Relaxed structures from a DFT study of CHCHC(CHC)CHC adsorbed on Ni(111)

They can include metastable forms and reference structures, such as a clean host or a free molecule. Learned potentials proposed many of the starting structures, and made any amorphous part.

A slab (C7H4Ni64, net moment 36.7 μB), relaxed in rev-vdW-DF2 with the first 32 atoms held:
75
Lattice="9.8909 0 0 -4.9455 8.5658 0 0 0 22.5" pbc="T T F"
Ni 0 0 6
Ni 2.473 0 6
Ni 4.946 0 6
Ni 7.418 0 6
Ni -1.236 2.141 6
Ni 1.236 2.141 6
Ni 3.709 2.141 6
Ni 6.182 2.141 6
Ni -2.473 4.283 6
Ni 0 4.283 6
Ni 2.473 4.283 6
Ni 4.946 4.283 6
Ni -3.709 6.424 6
Ni -1.236 6.424 6
Ni 1.236 6.424 6
Ni 3.709 6.424 6
Ni 0 1.428 8.019
Ni 2.473 1.428 8.019
Ni 4.946 1.428 8.019
Ni 7.418 1.428 8.019
Ni -1.236 3.569 8.019
Ni 1.236 3.569 8.019
Ni 3.709 3.569 8.019
Ni 6.182 3.569 8.019
Ni -2.473 5.71 8.019
Ni 0 5.71 8.019
Ni 2.473 5.71 8.019
Ni 4.946 5.71 8.019
Ni -3.709 7.852 8.019
Ni -1.236 7.852 8.019
Ni 1.236 7.852 8.019
Ni 3.709 7.852 8.019
Ni 1.26 0.709 10.031
Ni 3.721 0.702 10.02
Ni 6.187 0.717 10.039
Ni 8.668 0.713 10.014
Ni 4.961 2.85 10.049
Ni 0.011 2.866 10.014
Ni 2.487 2.857 10.012
Ni 7.425 2.861 10.028
Ni 1.246 4.989 10.027
Ni -2.467 7.122 10.034
Ni 0.003 7.127 10.033
Ni 2.48 7.13 10.021
Ni 4.955 7.131 10.026
Ni -1.245 5.005 10.068
Ni 3.734 4.981 10.06
Ni 6.172 4.977 10.073
Ni 0.013 0.002 12.024
Ni -1.173 2.132 12.001
Ni 1.21 2.136 11.995
Ni 3.671 2.083 12.019
Ni 0.005 4.297 12.023
Ni 1.269 6.403 12.011
Ni 6.156 6.437 12.026
Ni 3.724 6.458 12.028
Ni 2.543 8.545 12.003
Ni 6.288 2.099 12.077
Ni -2.44 4.288 12.091
Ni 2.434 4.334 12.086
Ni -2.505 8.527 12.096
Ni 0.1 8.536 12.062
Ni -1.24 6.426 12.19
Ni 4.947 4.304 12.325
C 3.547 3.558 13.281
C -1.24 7.922 13.294
C 6.202 3.501 13.532
C 4.697 1.523 14.035
C 3.5 2.338 13.997
H 7.013 4.096 14.033
C 4.63 0.053 14.106
C 5.997 2.193 14.072
H 2.592 1.971 14.487
H 6.77 1.716 14.689
H 0.396 8.086 14.75

A slab (C7H4Ni64, net moment 35.9 μB), relaxed in rev-vdW-DF2 with the first 32 atoms held:
75
Lattice="9.8909 0 0 -4.9455 8.5658 0 0 0 22.5" pbc="T T F"
Ni 0 0 6
Ni 2.473 0 6
Ni 4.946 0 6
Ni 7.418 0 6
Ni -1.236 2.141 6
Ni 1.236 2.141 6
Ni 3.709 2.141 6
Ni 6.182 2.141 6
Ni -2.473 4.283 6
Ni 0 4.283 6
Ni 2.473 4.283 6
Ni 4.946 4.283 6
Ni -3.709 6.424 6
Ni -1.236 6.424 6
Ni 1.236 6.424 6
Ni 3.709 6.424 6
Ni 0 1.428 8.019
Ni 2.473 1.428 8.019
Ni 4.946 1.428 8.019
Ni 7.418 1.428 8.019
Ni -1.236 3.569 8.019
Ni 1.236 3.569 8.019
Ni 3.709 3.569 8.019
Ni 6.182 3.569 8.019
Ni -2.473 5.71 8.019
Ni 0 5.71 8.019
Ni 2.473 5.71 8.019
Ni 4.946 5.71 8.019
Ni -3.709 7.852 8.019
Ni -1.236 7.852 8.019
Ni 1.236 7.852 8.019
Ni 3.709 7.852 8.019
Ni 1.236 0.711 10.016
Ni 3.72 0.709 10.018
Ni 6.174 0.701 10.044
Ni 8.65 0.712 10.025
Ni 2.474 2.842 10.03
Ni 7.435 2.838 10.045
Ni -0.002 2.854 10.029
Ni 4.961 2.861 10.035
Ni -1.23 5.008 10.037
Ni 1.243 4.995 10.025
Ni 3.722 4.994 10.039
Ni 6.197 4.989 10.028
Ni -2.472 7.128 10.039
Ni 0.011 7.136 10.037
Ni 4.956 7.129 10.037
Ni 2.5 7.126 10.051
Ni 2.46 0.073 12.019
Ni 6.199 2.122 12.03
Ni 3.731 2.175 11.999
Ni -2.426 4.239 12.01
Ni 0.012 4.312 12.026
Ni 2.462 4.271 12.014
Ni 1.28 6.402 12.034
Ni 2.435 8.548 12.016
Ni 4.892 8.514 12.026
Ni 1.239 2.198 12.096
Ni 4.963 4.248 12.083
Ni -3.644 6.354 12.075
Ni -1.187 6.403 12.126
Ni -1.23 2.156 12.164
Ni 3.7 6.387 12.151
Ni 0.025 8.554 12.167
C 0.064 1.412 13.26
C -1.281 7.839 13.269
C 4.9 5.762 13.495
C 0.103 0.232 14.041
H 4.718 4.761 13.98
C -3.679 7.903 13.995
C -2.316 8.443 14.033
C 6.003 6.462 14.081
H 2.814 0.784 14.62
H -3.181 5.906 14.71
H 4.192 8.493 14.652

A slab (C7H4Ni64, net moment 36.9 μB), relaxed in rev-vdW-DF2 with the first 32 atoms held:
75
Lattice="9.8909 0 0 -4.9455 8.5658 0 0 0 22.5" pbc="T T F"
Ni 0 0 6
Ni 2.473 0 6
Ni 4.946 0 6
Ni 7.418 0 6
Ni -1.236 2.141 6
Ni 1.236 2.141 6
Ni 3.709 2.141 6
Ni 6.182 2.141 6
Ni -2.473 4.283 6
Ni 0 4.283 6
Ni 2.473 4.283 6
Ni 4.946 4.283 6
Ni -3.709 6.424 6
Ni -1.236 6.424 6
Ni 1.236 6.424 6
Ni 3.709 6.424 6
Ni 0 1.428 8.019
Ni 2.473 1.428 8.019
Ni 4.946 1.428 8.019
Ni 7.418 1.428 8.019
Ni -1.236 3.569 8.019
Ni 1.236 3.569 8.019
Ni 3.709 3.569 8.019
Ni 6.182 3.569 8.019
Ni -2.473 5.71 8.019
Ni 0 5.71 8.019
Ni 2.473 5.71 8.019
Ni 4.946 5.71 8.019
Ni -3.709 7.852 8.019
Ni -1.236 7.852 8.019
Ni 1.236 7.852 8.019
Ni 3.709 7.852 8.019
Ni 1.26 0.714 10.038
Ni 6.173 0.716 10.009
Ni 8.66 0.713 9.999
Ni 0.03 2.842 10.049
Ni 4.938 2.854 10.03
Ni 7.423 2.854 10.013
Ni -1.218 4.993 10.03
Ni 3.718 4.986 10.028
Ni 6.181 4.993 10.034
Ni -2.469 7.142 10.044
Ni 0.001 7.132 10.02
Ni 2.483 7.137 10.015
Ni 4.959 7.13 10.028
Ni 3.687 0.704 10.069
Ni 2.474 2.856 10.079
Ni 1.265 4.98 10.05
Ni 4.992 0.013 12.007
Ni 7.381 0.032 11.985
Ni 9.819 0.023 11.98
Ni 3.757 2.126 12.035
Ni 6.197 2.138 12.02
Ni -1.25 2.165 12.003
Ni -2.438 4.234 12.001
Ni 0.04 4.264 12.035
Ni 1.227 6.428 11.998
Ni 3.66 6.47 12.04
Ni 4.973 4.248 12.116
Ni -3.671 6.361 12.075
Ni -1.184 6.389 12.056
Ni 1.258 2.149 12.2
Ni 2.501 4.271 12.227
Ni -2.411 8.559 12.33
C 1.12 0.685 13.321
C 3.816 5.058 13.307
C -2.277 7.084 13.538
H -1.304 6.824 14.032
C 5.16 7.036 14.047
C -4.82 8.506 14.002
C 3.928 6.227 14.102
C -3.43 6.425 14.068
H 9.192 0.419 14.543
H 6.56 5.475 14.606
H 3.096 6.572 14.728

A slab (C7H4Ni64, net moment 36.4 μB), relaxed in rev-vdW-DF2 with the first 32 atoms held:
75
Lattice="9.8909 0 0 -4.9455 8.5658 0 0 0 22.5" pbc="T T F"
Ni 0 0 6
Ni 2.473 0 6
Ni 4.946 0 6
Ni 7.418 0 6
Ni -1.236 2.141 6
Ni 1.236 2.141 6
Ni 3.709 2.141 6
Ni 6.182 2.141 6
Ni -2.473 4.283 6
Ni 0 4.283 6
Ni 2.473 4.283 6
Ni 4.946 4.283 6
Ni -3.709 6.424 6
Ni -1.236 6.424 6
Ni 1.236 6.424 6
Ni 3.709 6.424 6
Ni 0 1.428 8.019
Ni 2.473 1.428 8.019
Ni 4.946 1.428 8.019
Ni 7.418 1.428 8.019
Ni -1.236 3.569 8.019
Ni 1.236 3.569 8.019
Ni 3.709 3.569 8.019
Ni 6.182 3.569 8.019
Ni -2.473 5.71 8.019
Ni 0 5.71 8.019
Ni 2.473 5.71 8.019
Ni 4.946 5.71 8.019
Ni -3.709 7.852 8.019
Ni -1.236 7.852 8.019
Ni 1.236 7.852 8.019
Ni 3.709 7.852 8.019
Ni 1.244 0.713 10.024
Ni 3.725 0.7 10.038
Ni -0.004 2.843 10.02
Ni 2.469 2.843 10.018
Ni 4.954 2.85 10.027
Ni -1.235 4.979 10.016
Ni 1.244 4.988 10.013
Ni 3.726 4.997 10.034
Ni 6.189 4.99 10.018
Ni -2.461 7.135 10.023
Ni 0.01 7.141 10.022
Ni 2.485 7.151 10.037
Ni 4.958 7.153 10.049
Ni 6.188 0.727 10.058
Ni 8.662 0.704 10.066
Ni 7.399 2.833 10.071
Ni 3.663 2.131 12.01
Ni -1.22 2.172 12.02
Ni -2.43 4.298 12.024
Ni 0.014 4.277 12.02
Ni 2.468 4.307 11.996
Ni -3.691 6.391 12.014
Ni -1.204 6.366 11.997
Ni 1.27 6.37 12.003
Ni 3.729 6.44 12.031
Ni 1.21 2.161 12.092
Ni 4.975 4.354 12.083
Ni -2.442 8.47 12.058
Ni 0.04 8.459 12.09
Ni 2.5 8.555 12.099
Ni 0.012 0 12.192
Ni 6.221 2.16 12.341
C 1.308 0.762 13.288
C 4.855 3.002 13.272
C 6.145 0.68 13.553
C 3.676 0.995 14.046
C 3.774 2.438 13.992
C 4.906 0.206 14.087
C 2.372 0.315 14.107
H 7.063 0.274 14.056
H 2.994 3.042 14.468
H -0.069 7.864 14.702
H -2.679 7.997 14.748

A slab (C7H4Ni64, net moment 35.8 μB), relaxed in rev-vdW-DF2 with the first 32 atoms held:
75
Lattice="9.8909 0 0 -4.9455 8.5658 0 0 0 22.5" pbc="T T F"
Ni 0 0 6
Ni 2.473 0 6
Ni 4.946 0 6
Ni 7.418 0 6
Ni -1.236 2.141 6
Ni 1.236 2.141 6
Ni 3.709 2.141 6
Ni 6.182 2.141 6
Ni -2.473 4.283 6
Ni 0 4.283 6
Ni 2.473 4.283 6
Ni 4.946 4.283 6
Ni -3.709 6.424 6
Ni -1.236 6.424 6
Ni 1.236 6.424 6
Ni 3.709 6.424 6
Ni 0 1.428 8.019
Ni 2.473 1.428 8.019
Ni 4.946 1.428 8.019
Ni 7.418 1.428 8.019
Ni -1.236 3.569 8.019
Ni 1.236 3.569 8.019
Ni 3.709 3.569 8.019
Ni 6.182 3.569 8.019
Ni -2.473 5.71 8.019
Ni 0 5.71 8.019
Ni 2.473 5.71 8.019
Ni 4.946 5.71 8.019
Ni -3.709 7.852 8.019
Ni -1.236 7.852 8.019
Ni 1.236 7.852 8.019
Ni 3.709 7.852 8.019
Ni 1.231 0.727 10.032
Ni 3.712 0.723 10.03
Ni 6.185 0.711 10.016
Ni 8.647 0.707 10.034
Ni 0.01 2.842 10.039
Ni 2.478 2.847 10.035
Ni 4.963 2.848 10.047
Ni 7.422 2.85 10.031
Ni -1.23 4.989 10.019
Ni 1.25 4.988 10.028
Ni 3.714 4.994 10.041
Ni 6.194 5.003 10.032
Ni -2.464 7.14 10.012
Ni -0.002 7.122 10.021
Ni 2.483 7.15 10.05
Ni 4.967 7.133 10.051
Ni 2.418 0.044 12.017
Ni 9.856 0.011 12.016
Ni -1.201 2.15 12.025
Ni 7.436 4.25 12.023
Ni -0.011 4.278 12.008
Ni 4.997 4.317 12.018
Ni 1.261 6.381 11.999
Ni 3.726 6.432 12.04
Ni -0.017 8.491 12.012
Ni 3.763 2.213 12.089
Ni 6.221 2.153 12.124
Ni 2.492 4.304 12.088
Ni -1.224 6.364 12.095
Ni 1.223 2.171 12.163
Ni 6.187 6.405 12.161
Ni 2.496 8.564 12.174
C 6.124 0.716 13.267
C -2.41 7.152 13.251
C 2.411 2.792 13.515
C 5.092 0.115 14.037
C 3.73 0.658 14.012
H 2.215 3.788 14.004
C -2.377 8.329 14.04
C 3.516 2.095 14.1
H 1.705 0.064 14.643
H 0.331 7.768 14.615
H 4.223 2.655 14.726
